Relaxed structures from a DFT study of these cases:
- an In vacancy with added H near the interface of amorphous Al2O3 on bixbyite In2O3(001)
- an In vacancy near the interface of amorphous Al2O3 on bixbyite In2O3(001)

They can include metastable forms and reference structures, such as a clean host or a free molecule. Learned potentials proposed many of the starting structures, and made any amorphous part.

A periodic cell (Al44HIn47O138, charge +1, net moment 1 μB), relaxed in r2SCAN:
230
Lattice="10.1571 0 0 0 10.1571 0 0 0 26.5713" pbc="T T T"
O 9.599 3.17 0.001
O 6.573 3.998 0.135
O 1.972 4.541 0.197
O 3.88 9.4 0.332
In 2.659 7.709 0.917
In 0.103 4.938 1.018
In 7.893 2.656 1.141
In 7.604 7.701 1.132
In 0.22 9.779 1.068
In 5.28 0.52 1.247
In 2.721 2.799 1.165
In 5.313 5.382 1.176
O 9.324 1.197 2.099
O 1.185 6.404 2.14
O 6.322 9.059 2.128
O 4.206 4.001 2.221
O 4.002 6.755 2.298
O 1.726 9.12 2.414
O 3.659 1.317 2.52
O 8.776 4.117 2.484
O 6.774 6.285 2.505
O 9.075 8.604 2.478
O 6.508 1.694 2.626
O 1.393 3.604 2.637
In 7.837 0.086 3.312
In 2.657 5.22 3.284
In 5.528 7.717 3.635
In 4.918 2.651 3.732
In 9.997 2.664 3.653
In 0.496 7.735 3.653
In 2.668 0.144 3.958
In 7.811 5.205 4.037
O 4.032 8.713 4.724
O 1.362 1.707 4.821
O 6.452 3.657 4.791
O 8.756 1.257 4.851
O 3.656 4.129 4.897
O 1.756 6.339 4.882
O 9.132 6.787 4.862
O 6.811 9.164 4.854
O 6.359 6.423 5.237
O 1.272 9.108 5.21
O 4.1 1.326 5.266
O 9.226 4.021 5.275
In 0.172 0.511 6.195
In 2.692 2.704 6.213
In 7.778 2.663 6.191
In 5.23 4.879 6.186
In 0.19 5.567 6.23
In 2.721 7.787 6.178
In 7.776 7.766 6.213
In 5.252 9.96 6.17
O 6.341 1.342 7.178
O 1.295 4.064 7.248
O 4.164 6.452 7.178
O 9.206 9.133 7.154
O 6.786 4.102 7.495
O 3.683 9.216 7.528
O 1.712 1.315 7.584
O 9.116 1.705 7.629
O 1.407 6.833 7.633
O 6.458 8.742 7.621
O 4.035 3.661 7.667
O 8.819 6.395 7.712
In 7.772 0.159 8.408
In 2.756 5.273 8.38
In 4.938 7.801 8.728
In 10.071 7.888 8.674
In 0.448 2.725 8.771
In 5.581 2.682 8.761
In 7.734 5.159 9.023
In 2.735 0.243 9.07
O 9.094 3.762 9.773
O 1.393 8.852 9.843
O 6.845 1.288 9.939
O 3.711 6.41 9.943
O 6.564 6.807 9.851
O 8.756 9.092 9.932
O 4.009 1.794 9.967
O 1.815 4.141 9.986
O 6.331 4.06 10.275
O 4.172 9.198 10.265
O 1.253 1.415 10.365
H 1.137 4.606 10.503
O 9.866 6.637 10.852
In 2.769 7.919 11.222
In 5.222 0.607 11.322
In 7.88 2.805 11.279
In 5.258 5.587 11.293
In 0.127 10.019 11.313
In 7.647 7.878 11.365
In 2.645 2.686 11.454
O 0.691 6.646 11.748
O 4.166 4.05 12.244
O 6.22 9.178 12.262
O 9.209 1.383 12.356
O 6.432 1.858 12.598
O 6.719 6.427 12.625
O 1.671 9.11 12.64
O 3.888 6.867 12.684
O 9.056 8.818 12.664
O 8.607 4.059 12.77
O 3.608 1.316 12.88
O 1.474 3.739 12.871
In 7.649 0.213 13.448
In 2.737 5.255 13.495
In 4.961 2.785 13.855
In 9.988 2.88 13.874
In 0.327 7.787 13.867
In 5.44 7.776 13.965
In 7.854 5.329 14.178
In 2.481 0.122 14.291
O 3.946 4.404 14.932
O 1.781 6.551 14.909
O 8.838 7.027 14.897
O 6.909 9.015 14.872
O 4.086 9.082 15.021
O 1.015 1.539 15.094
O 6.686 3.602 15.105
O 8.634 1.143 15.207
O 5.785 1.294 15.174
O 6.091 6.195 15.277
O 9.325 4.188 15.426
O 1.018 9.082 15.406
Al 7.241 2.046 15.8
Al 7.929 8.134 15.936
Al 4.737 0.216 16.055
Al 10.062 0.261 16.093
O 3.308 1.238 16.273
Al 5.994 4.76 16.253
O 1.642 3.957 16.428
Al 3.206 4.776 16.479
Al 1.69 7.35 16.574
Al 1.855 2.133 16.732
Al 0.062 4.809 16.776
O 9.082 9.093 16.916
O 4.689 4.021 17.241
O 0.18 6.537 17.218
O 6.99 7.649 17.337
O 7.446 4.904 17.383
O 3.041 6.264 17.421
O 5.618 10.021 17.51
O 0.574 1.134 17.55
O 7.327 2.107 17.562
O 1.438 8.562 17.922
Al 9.836 8.135 18.302
Al 8.007 3.524 18.423
O 9.785 3.995 18.393
Al 7.43 6.34 18.379
Al 5.843 8.468 18.442
O 2.404 2.843 18.505
Al 6.534 0.873 18.709
Al 4.141 3.172 18.678
O 4.165 8.212 18.884
O 5.899 6.471 19.209
Al 2.556 8.748 19.245
Al 0.715 0.711 19.284
Al 3.831 6.428 19.295
O 4.992 1.782 19.41
O 8.754 6.973 19.397
Al 1.077 3.588 19.495
O 6.817 9.418 19.553
O 9.733 9.502 19.61
O 6.878 3.902 19.705
O 4.168 4.583 19.719
O 2.413 0.263 19.762
O 7.695 1.44 20.036
O 2.194 7.217 20.044
O 0.264 2.171 20.213
Al 5.896 5.274 20.608
O 1.805 4.708 20.651
Al 8.214 9.857 20.654
Al 3.936 0.976 20.798
Al 6.5 2.553 20.932
O 4.388 6.368 21.186
Al 8.499 6.825 21.216
Al 1.551 6.321 21.417
O 3.089 2.414 21.524
Al 3.615 4.206 21.511
Al 9.321 2.278 21.659
O 7.259 5.715 21.668
O 5.558 1.2 21.751
O 5.434 3.923 21.784
O 7.848 8.4 21.784
O 3.733 9.48 21.769
O 9.998 6.173 21.925
O 9.154 0.534 22.033
O 7.792 2.983 22.086
Al 4.011 7.723 22.227
O 0.227 3.389 22.588
O 2.352 7.304 22.716
Al 1.906 2.793 22.942
O 1.475 0.928 22.954
Al 6.912 4.214 23.088
O 2.825 4.447 23.093
Al 2.925 10.132 23.196
Al 10.149 0.038 23.405
Al 9.95 4.983 23.354
Al 6.933 8.298 23.353
Al 5.72 1.167 23.497
O 5.215 7.753 23.527
O 0.114 8.529 23.93
O 6.894 10.011 24
O 4.091 0.898 24.124
O 8.424 4.685 24.117
O 6.11 5.386 24.146
O 6.167 2.718 24.164
O 7.955 7.367 24.418
O 0.88 5.84 24.481
Al 1.748 7.62 24.464
O 2.519 9.264 24.616
O 1.708 2.997 24.712
O 9.484 1.005 24.791
Al 4.86 6.358 24.905
Al 2.435 4.783 25.03
Al 7.497 5.782 25.241
O 3.146 6.747 25.319
Al 7.92 0.32 25.396
Al 9.457 7.748 25.385
Al 0.465 2.166 25.614
Al 5.342 3.21 25.639
O 4.231 4.59 25.578
Al 3.221 0.402 25.746
O 6.065 6.735 26.279
O 0.891 8.02 26.302
O 8.619 9.114 26.318
O 4.243 1.944 26.435
O 6.934 1.157 26.521
O 8.81 6.309 26.513
O 1.59 1.07 26.556

A periodic cell (Al44HIn47O138, charge +1, net moment 1 μB), relaxed in r2SCAN:
230
Lattice="10.1571 0 0 0 10.1571 0 0 0 26.5713" pbc="T T T"
O 9.604 3.174 -0.002
O 6.589 4.009 0.123
O 1.979 4.534 0.197
O 3.89 9.399 0.331
In 2.665 7.711 0.927
In 0.115 4.936 1.028
In 7.901 2.661 1.144
In 7.619 7.704 1.143
In 0.229 9.782 1.078
In 2.733 2.796 1.173
In 5.33 5.386 1.185
In 5.288 0.519 1.253
O 9.332 1.201 2.099
O 1.197 6.41 2.136
O 6.334 9.061 2.133
O 4.223 3.996 2.21
O 4.016 6.756 2.297
O 1.739 9.124 2.416
O 3.671 1.315 2.522
O 8.784 4.12 2.482
O 6.788 6.288 2.51
O 9.089 8.609 2.481
O 6.521 1.696 2.625
O 1.4 3.61 2.634
In 7.851 0.092 3.323
In 2.671 5.221 3.283
In 5.541 7.718 3.644
In 4.934 2.653 3.736
In 10.011 2.665 3.659
In 0.512 7.742 3.662
In 2.686 0.14 3.97
In 7.82 5.204 4.044
O 4.045 8.705 4.734
O 1.382 1.703 4.813
O 6.47 3.654 4.798
O 8.779 1.256 4.861
O 3.674 4.13 4.876
O 1.772 6.348 4.87
O 9.143 6.793 4.863
O 6.826 9.163 4.858
O 6.368 6.425 5.244
O 1.288 9.109 5.223
O 4.123 1.32 5.264
O 9.237 4.027 5.261
In 0.203 0.527 6.219
In 2.708 2.705 6.206
In 7.817 2.671 6.202
In 5.236 4.876 6.188
In 0.211 5.571 6.222
In 2.734 7.769 6.191
In 7.789 7.767 6.221
In 5.269 9.959 6.176
O 6.383 1.335 7.173
O 1.307 4.062 7.182
O 4.161 6.427 7.203
O 9.223 9.139 7.161
O 6.811 4.104 7.498
O 3.7 9.207 7.528
O 1.737 1.321 7.588
O 4.078 3.639 7.623
O 1.419 6.821 7.637
O 6.475 8.743 7.633
O 9.161 1.732 7.655
O 8.824 6.393 7.713
In 7.812 0.17 8.404
In 2.75 5.216 8.43
In 5.607 2.675 8.73
In 4.944 7.792 8.718
In 10.083 7.871 8.668
In 0.508 2.805 8.817
In 7.744 5.155 9.028
In 2.733 0.23 9.058
O 9.055 3.745 9.793
O 1.393 8.838 9.839
O 6.87 1.278 9.947
O 4.062 1.754 9.924
O 1.882 4.058 9.91
O 6.578 6.801 9.856
O 8.768 9.084 9.94
O 3.734 6.425 9.96
O 6.307 4.05 10.287
O 4.173 9.19 10.267
O 1.266 1.379 10.393
O 9.859 6.641 10.882
In 2.76 7.913 11.2
In 5.234 0.596 11.288
In 2.692 2.749 11.293
In 7.864 2.8 11.273
In 5.258 5.597 11.274
In 0.128 10.015 11.308
In 7.652 7.875 11.355
O 0.68 6.647 11.78
H 0.688 4.303 12.186
O 4.109 4.094 12.261
O 6.214 9.174 12.267
O 9.188 1.375 12.382
O 6.406 1.861 12.601
O 6.72 6.423 12.63
O 1.663 9.096 12.641
O 3.904 6.911 12.69
O 9.042 8.824 12.671
O 1.312 3.879 12.807
O 8.643 4.054 12.779
O 3.532 1.391 12.854
In 7.627 0.203 13.439
In 2.779 5.332 13.497
In 4.919 2.773 13.845
In 0.309 7.798 13.867
In 9.858 2.786 13.97
In 5.444 7.79 13.965
In 7.831 5.329 14.171
In 2.47 0.13 14.26
O 3.831 4.32 14.921
O 1.764 6.557 14.909
O 8.822 7.019 14.904
O 6.91 9.019 14.885
O 4.071 9.093 15.007
O 1.013 1.557 15.097
O 6.661 3.597 15.107
O 8.62 1.164 15.216
O 5.753 1.285 15.172
O 6.03 6.164 15.269
O 1.001 9.104 15.393
O 9.287 4.186 15.452
Al 7.196 2.036 15.809
Al 7.931 8.136 15.945
Al 4.708 0.211 16.065
Al 10.06 0.255 16.109
O 3.287 1.234 16.288
Al 6.011 4.756 16.283
O 1.604 3.955 16.452
Al 3.18 4.755 16.487
Al 1.683 7.329 16.587
Al 1.845 2.136 16.751
Al 0.031 4.805 16.799
O 9.075 9.098 16.926
O 4.679 4.018 17.23
O 0.163 6.534 17.223
O 6.987 7.632 17.332
O 7.452 4.898 17.4
O 3.025 6.25 17.417
O 5.609 10.007 17.508
O 0.563 1.135 17.558
O 7.301 2.104 17.564
O 1.433 8.557 17.916
Al 9.832 8.136 18.313
Al 7.998 3.504 18.443
O 9.77 3.989 18.414
Al 7.436 6.338 18.393
Al 5.838 8.452 18.445
O 2.401 2.846 18.51
Al 6.516 0.863 18.714
Al 4.14 3.171 18.681
O 4.156 8.201 18.875
O 5.901 6.474 19.212
Al 2.55 8.745 19.244
Al 0.71 0.711 19.296
Al 3.819 6.424 19.307
O 4.978 1.772 19.405
O 8.757 6.977 19.405
Al 1.074 3.588 19.507
O 6.812 9.411 19.552
O 9.729 9.503 19.614
O 6.86 3.898 19.706
O 4.166 4.585 19.716
O 2.407 0.26 19.759
O 7.685 1.44 20.027
O 2.184 7.216 20.044
O 0.262 2.171 20.222
Al 5.893 5.278 20.615
O 1.806 4.712 20.651
Al 8.207 9.857 20.659
Al 3.934 0.974 20.803
Al 6.499 2.554 20.939
O 4.384 6.372 21.185
Al 8.502 6.828 21.229
Al 1.552 6.322 21.428
O 3.087 2.414 21.519
Al 3.615 4.203 21.514
Al 9.328 2.279 21.676
O 7.262 5.713 21.663
O 5.559 1.2 21.751
O 5.431 3.924 21.786
O 7.846 8.403 21.787
O 3.731 9.481 21.767
O 9.999 6.173 21.932
O 9.151 0.536 22.035
O 7.795 2.986 22.083
Al 4.013 7.725 22.234
O 0.232 3.392 22.592
O 2.353 7.309 22.719
O 1.474 0.927 22.948
Al 1.91 2.792 22.947
Al 6.915 4.212 23.097
O 2.823 4.448 23.089
Al 2.923 10.132 23.198
Al 10.149 0.037 23.408
Al 9.953 4.985 23.364
Al 6.936 8.299 23.363
Al 5.721 1.166 23.5
O 5.219 7.757 23.528
O 0.115 8.529 23.93
O 6.898 10.014 24.003
O 4.091 0.901 24.119
O 8.426 4.682 24.121
O 6.116 5.393 24.141
O 6.169 2.72 24.16
O 7.96 7.364 24.419
O 0.887 5.839 24.484
Al 1.751 7.621 24.475
O 2.523 9.266 24.618
O 1.715 2.993 24.712
O 9.489 1.009 24.79
Al 4.864 6.352 24.913
Al 2.442 4.782 25.035
Al 7.498 5.778 25.253
O 3.151 6.745 25.318
Al 7.926 0.324 25.401
Al 9.459 7.75 25.391
Al 0.472 2.167 25.62
Al 5.35 3.208 25.643
O 4.237 4.586 25.567
Al 3.228 0.403 25.75
O 6.07 6.735 26.281
O 0.899 8.02 26.299
O 8.625 9.118 26.32
O 4.25 1.942 26.433
O 6.936 1.168 26.517
O 8.816 6.312 26.517
O 1.597 1.069 26.557

A periodic cell (Al44HIn47O138, charge +1, net moment 1 μB), relaxed in r2SCAN:
230
Lattice="10.1571 0 0 0 10.1571 0 0 0 26.5713" pbc="T T T"
O 6.578 3.998 0.128
O 1.976 4.543 0.192
O 3.882 9.399 0.327
In 2.661 7.706 0.909
In 0.106 4.939 1.008
In 7.896 2.655 1.132
In 7.607 7.7 1.125
In 0.223 9.776 1.061
In 5.283 0.519 1.238
In 2.724 2.797 1.155
In 5.313 5.38 1.166
O 9.327 1.194 2.092
O 1.187 6.402 2.135
O 6.325 9.057 2.122
O 4.21 3.998 2.213
O 4.004 6.753 2.29
O 1.728 9.117 2.409
O 3.663 1.314 2.513
O 8.781 4.115 2.476
O 6.777 6.282 2.498
O 9.077 8.601 2.475
O 6.512 1.692 2.619
O 1.397 3.6 2.629
In 7.84 0.084 3.304
In 2.661 5.215 3.273
In 10.001 2.661 3.641
In 0.5 7.732 3.648
In 5.531 7.713 3.624
In 4.921 2.647 3.723
In 2.674 0.139 3.949
In 7.815 5.199 4.028
O 4.038 8.708 4.717
O 8.761 1.256 4.843
O 1.37 1.705 4.81
O 6.459 3.649 4.783
O 6.813 9.161 4.847
O 3.66 4.122 4.886
O 1.762 6.334 4.872
O 9.138 6.78 4.862
O 6.363 6.417 5.227
O 1.278 9.103 5.21
O 4.106 1.318 5.259
O 9.23 4.015 5.267
In 0.181 0.521 6.181
In 2.701 2.694 6.207
In 7.785 2.658 6.187
In 5.238 4.867 6.175
In 0.203 5.553 6.22
In 2.733 7.774 6.165
In 7.771 7.758 6.199
In 5.255 9.954 6.166
O 9.198 9.146 7.125
O 6.349 1.335 7.175
O 1.306 4.054 7.236
O 4.174 6.44 7.166
O 6.798 4.099 7.487
O 3.685 9.202 7.524
O 1.718 1.302 7.581
O 9.123 1.699 7.63
O 4.055 3.646 7.647
O 1.422 6.82 7.623
O 6.463 8.732 7.617
O 8.84 6.399 7.718
In 7.775 0.15 8.405
In 2.783 5.254 8.374
In 10.092 7.924 8.601
In 4.942 7.786 8.724
In 0.458 2.72 8.776
In 5.59 2.671 8.759
In 7.737 5.155 9.017
In 2.732 0.216 9.07
O 9.105 3.771 9.77
O 6.862 1.27 9.939
O 1.867 4.073 9.944
O 3.739 6.396 9.936
O 6.575 6.803 9.851
O 1.388 8.784 9.864
O 8.774 9.026 9.921
O 4.016 1.772 9.95
O 6.344 4.049 10.267
O 4.176 9.189 10.259
O 1.255 1.365 10.354
H 1.301 4.657 10.485
In 2.812 7.904 11.249
In 5.219 0.612 11.323
In 7.896 2.802 11.275
In 5.279 5.574 11.303
In 0.128 9.986 11.326
In 7.609 7.907 11.371
In 2.648 2.647 11.45
O 1.244 6.15 11.579
O 0.041 6.498 12.044
O 4.158 4.039 12.215
O 9.209 1.373 12.346
O 6.2 9.188 12.274
O 6.431 1.873 12.591
O 6.761 6.421 12.619
O 1.66 9.067 12.649
O 3.958 6.865 12.69
O 9.027 8.831 12.669
O 8.62 4.046 12.777
O 3.622 1.286 12.872
O 1.509 3.634 12.914
In 2.7 5.266 13.434
In 7.634 0.23 13.454
In 4.947 2.799 13.85
In 9.99 2.856 13.889
In 0.306 7.779 13.906
In 5.441 7.772 13.985
In 7.872 5.331 14.182
In 2.48 0.109 14.29
O 3.925 4.42 14.887
O 1.795 6.536 14.925
O 8.822 7.029 14.936
O 6.905 9.025 14.877
O 4.085 9.086 15.033
O 1.02 1.518 15.107
O 6.687 3.611 15.1
O 8.637 1.153 15.207
O 5.787 1.301 15.164
O 6.093 6.196 15.277
O 9.332 4.188 15.429
O 1.025 9.073 15.424
Al 7.24 2.057 15.798
Al 7.918 8.149 15.951
Al 4.74 0.227 16.054
Al 10.067 0.262 16.104
O 3.317 1.252 16.278
Al 6.001 4.766 16.254
O 1.646 3.957 16.434
Al 3.198 4.803 16.434
Al 1.697 7.356 16.578
Al 1.861 2.136 16.74
Al 0.07 4.815 16.778
O 9.079 9.102 16.926
O 4.675 4.032 17.213
O 0.189 6.542 17.226
O 6.979 7.656 17.343
O 7.448 4.91 17.385
O 3.049 6.271 17.42
O 5.621 10.029 17.509
O 0.574 1.139 17.558
O 7.326 2.117 17.558
O 1.44 8.57 17.928
Al 9.841 8.136 18.305
Al 8.011 3.53 18.423
O 9.787 3.999 18.395
Al 7.426 6.346 18.381
Al 5.838 8.477 18.448
O 2.403 2.837 18.511
Al 6.534 0.882 18.707
Al 4.138 3.181 18.657
O 4.165 8.217 18.889
O 5.897 6.476 19.213
Al 0.717 0.714 19.288
Al 3.829 6.427 19.283
Al 2.556 8.752 19.251
O 4.993 1.795 19.403
O 8.752 6.977 19.397
Al 1.079 3.589 19.494
O 6.814 9.428 19.556
O 9.735 9.505 19.615
O 6.882 3.91 19.703
O 4.17 4.585 19.707
O 2.415 0.268 19.766
O 7.699 1.448 20.031
O 2.192 7.218 20.042
O 0.265 2.175 20.216
Al 5.894 5.277 20.605
O 1.808 4.709 20.651
Al 8.214 9.861 20.653
Al 3.937 0.985 20.791
Al 6.499 2.559 20.925
O 4.381 6.36 21.187
Al 8.499 6.827 21.215
Al 1.551 6.322 21.414
O 3.091 2.419 21.524
Al 3.615 4.214 21.504
O 5.559 1.203 21.744
Al 9.32 2.281 21.657
O 7.256 5.719 21.669
O 5.433 3.925 21.779
O 7.849 8.403 21.781
O 3.736 9.48 21.765
O 9.998 6.174 21.923
O 9.152 0.539 22.033
O 7.791 2.988 22.081
Al 4.01 7.723 22.221
O 0.228 3.389 22.59
O 2.351 7.306 22.713
Al 1.909 2.795 22.938
O 1.476 0.929 22.951
Al 6.912 4.218 23.081
O 2.826 4.45 23.092
Al 2.926 10.132 23.189
Al 6.933 8.299 23.348
Al 10.15 0.039 23.4
Al 9.95 4.985 23.351
Al 5.721 1.168 23.489
O 5.215 7.752 23.523
O 0.114 8.53 23.925
O 6.893 10.011 23.996
O 4.093 0.897 24.119
O 8.424 4.686 24.113
O 6.109 5.385 24.143
O 6.167 2.718 24.158
O 7.954 7.367 24.414
O 0.879 5.842 24.48
Al 1.749 7.621 24.458
O 2.52 9.265 24.611
O 1.714 2.996 24.709
O 9.486 1.003 24.789
Al 4.861 6.362 24.899
Al 2.438 4.783 25.024
Al 7.497 5.781 25.236
O 3.147 6.749 25.315
Al 7.922 0.318 25.389
Al 9.457 7.747 25.379
Al 0.468 2.164 25.608
Al 5.344 3.212 25.631
O 4.233 4.592 25.578
Al 3.224 0.401 25.739
O 6.066 6.737 26.275
O 0.891 8.021 26.299
O 8.62 9.113 26.314
O 4.247 1.943 26.428
O 6.937 1.156 26.516
O 8.812 6.308 26.508
O 1.593 1.069 26.552
O 9.603 3.169 26.566

A periodic cell (Al44HIn47O138, charge +2, net moment 2 μB), relaxed in r2SCAN:
230
Lattice="10.1571 0 0 0 10.1571 0 0 0 26.5713" pbc="T T T"
O 6.703 4.104 0.064
O 2.124 4.54 0.156
O 3.906 9.335 0.323
In 0.191 4.941 0.992
In 2.639 7.711 0.97
In 0.224 9.776 1.064
In 7.962 2.697 1.163
In 2.759 2.762 1.166
In 5.316 5.393 1.169
In 7.635 7.701 1.17
In 5.276 0.487 1.284
O 9.336 1.208 2.073
O 1.214 6.4 2.129
O 6.347 9.064 2.135
O 4.261 3.971 2.192
O 4.013 6.741 2.308
O 1.731 9.125 2.416
O 3.678 1.297 2.534
O 8.83 4.143 2.481
O 6.78 6.277 2.501
O 9.101 8.615 2.483
O 6.537 1.703 2.587
O 1.419 3.612 2.588
In 7.861 0.098 3.328
In 2.692 5.208 3.296
In 4.951 2.643 3.742
In 10.032 2.682 3.663
In 0.513 7.732 3.671
In 5.549 7.712 3.657
In 2.684 0.14 3.983
In 7.834 5.207 4.043
O 4.046 8.71 4.722
O 8.786 1.271 4.839
O 1.387 1.717 4.814
O 6.481 3.655 4.784
O 6.829 9.165 4.85
O 3.685 4.12 4.881
O 1.772 6.338 4.871
O 9.147 6.789 4.858
O 6.381 6.421 5.235
O 1.288 9.11 5.21
O 4.123 1.325 5.266
O 9.252 4.024 5.269
In 0.191 0.515 6.204
In 2.715 2.703 6.224
In 7.802 2.669 6.202
In 5.252 4.879 6.194
In 0.205 5.569 6.243
In 2.738 7.784 6.188
In 7.795 7.767 6.226
In 5.27 9.96 6.184
O 6.363 1.347 7.173
O 1.316 4.063 7.245
O 4.18 6.451 7.172
O 9.223 9.135 7.151
O 6.807 4.107 7.492
O 3.696 9.218 7.525
O 1.73 1.315 7.579
O 9.136 1.706 7.624
O 1.42 6.833 7.629
O 6.471 8.744 7.619
O 4.056 3.665 7.659
O 8.834 6.395 7.707
In 7.788 0.161 8.415
In 2.773 5.274 8.386
In 4.952 7.803 8.736
In 10.084 7.888 8.682
In 0.463 2.728 8.778
In 5.596 2.682 8.767
In 7.746 5.163 9.031
In 2.746 0.244 9.075
O 9.101 3.76 9.768
O 6.577 6.81 9.845
O 1.404 8.855 9.842
O 6.855 1.29 9.937
O 3.723 6.413 9.94
O 8.767 9.093 9.93
O 4.017 1.798 9.963
O 1.823 4.144 9.985
O 6.339 4.063 10.273
O 4.181 9.2 10.262
O 1.261 1.415 10.361
H 1.148 4.614 10.503
O 9.873 6.64 10.842
In 2.776 7.923 11.223
In 5.227 0.61 11.324
In 7.888 2.808 11.283
In 5.266 5.587 11.296
In 0.132 10.022 11.317
In 7.652 7.88 11.367
In 2.649 2.686 11.459
O 0.697 6.647 11.738
O 4.17 4.051 12.245
O 6.223 9.18 12.26
O 9.215 1.386 12.357
O 6.437 1.859 12.597
O 6.723 6.429 12.621
O 1.671 9.108 12.643
O 3.889 6.87 12.682
O 9.059 8.82 12.663
O 8.615 4.066 12.768
O 3.61 1.315 12.878
O 1.482 3.738 12.878
In 7.652 0.216 13.45
In 2.741 5.259 13.493
In 4.962 2.786 13.852
In 9.99 2.884 13.876
In 0.324 7.782 13.865
In 5.438 7.786 13.961
In 7.854 5.332 14.177
In 2.478 0.121 14.292
O 3.964 4.433 14.938
O 1.775 6.542 14.916
O 8.836 7.029 14.899
O 6.904 9.024 14.872
O 4.081 9.089 15.023
O 1.011 1.53 15.093
O 6.678 3.609 15.094
O 8.63 1.146 15.21
O 5.779 1.302 15.179
O 6.098 6.214 15.273
O 9.316 4.185 15.43
O 1.019 9.067 15.419
Al 7.238 2.056 15.799
Al 7.913 8.131 15.936
Al 4.729 0.225 16.056
Al 10.052 0.257 16.095
Al 5.961 4.767 16.226
O 3.302 1.248 16.281
O 1.635 3.961 16.429
Al 3.189 4.798 16.471
Al 1.667 7.376 16.565
Al 1.844 2.135 16.729
Al 0.054 4.817 16.773
O 9.068 9.092 16.918
O 4.669 4.036 17.24
O 0.167 6.544 17.224
O 6.97 7.661 17.343
O 7.415 4.909 17.372
O 3.026 6.278 17.431
O 0.558 1.139 17.549
O 5.599 10.029 17.52
O 7.313 2.117 17.564
O 1.417 8.571 17.931
Al 9.817 8.13 18.301
Al 7.986 3.543 18.413
O 9.767 4.003 18.392
Al 7.398 6.34 18.37
Al 5.823 8.478 18.45
O 2.383 2.841 18.512
Al 6.524 0.881 18.704
Al 4.119 3.177 18.664
O 4.147 8.22 18.905
O 5.877 6.48 19.22
Al 2.533 8.75 19.249
Al 0.699 0.715 19.278
Al 3.804 6.428 19.274
O 4.985 1.805 19.414
O 8.721 6.957 19.406
Al 1.052 3.586 19.488
O 6.802 9.428 19.562
O 9.719 9.503 19.613
O 6.874 3.931 19.714
O 4.142 4.585 19.715
O 2.397 0.269 19.763
O 7.687 1.451 20.04
O 2.168 7.218 20.052
O 0.246 2.173 20.223
Al 5.86 5.28 20.607
Al 8.207 9.862 20.644
O 1.775 4.698 20.664
Al 3.906 0.98 20.782
Al 6.473 2.559 20.913
O 4.357 6.355 21.194
Al 8.456 6.804 21.215
Al 1.501 6.314 21.41
O 3.062 2.409 21.529
Al 3.579 4.209 21.495
Al 9.277 2.283 21.647
O 5.534 1.192 21.734
O 7.179 5.745 21.737
O 5.398 3.921 21.784
O 7.861 8.401 21.782
O 3.702 9.479 21.764
O 9.948 6.148 21.937
O 9.123 0.542 22.043
O 7.757 3.01 22.075
Al 3.962 7.728 22.186
O 0.183 3.371 22.624
O 2.31 7.296 22.71
Al 1.877 2.779 22.928
O 1.458 0.907 22.979
Al 6.829 4.211 23.081
O 2.811 4.437 23.089
Al 2.908 10.115 23.201
Al 6.973 8.319 23.337
Al 10.119 0.034 23.405
Al 9.877 4.966 23.369
Al 5.705 1.147 23.466
O 5.225 7.817 23.48
O 0.063 8.522 23.946
O 6.899 10.017 24.006
O 4.096 0.854 24.137
O 6.175 2.693 24.132
O 8.318 4.696 24.121
O 5.917 5.327 24.253
O 0.848 5.802 24.487
O 7.871 7.317 24.454
Al 1.715 7.578 24.462
O 2.532 9.206 24.613
O 1.736 2.975 24.704
O 9.482 1.013 24.806
Al 2.469 4.761 24.939
Al 4.914 6.657 24.863
O 3.182 6.643 25.231
Al 7.903 0.372 25.397
Al 7.432 5.684 25.36
Al 9.399 7.74 25.388
Al 0.499 2.146 25.602
O 4.295 4.371 25.604
Al 3.236 0.346 25.745
Al 5.532 3.002 25.73
O 6.027 6.791 26.304
O 0.883 7.982 26.292
O 8.579 9.147 26.325
O 6.879 1.338 26.427
O 1.616 1.04 26.547
O 4.276 1.864 26.472
O 8.8 6.305 26.537
O 9.673 3.197 26.562
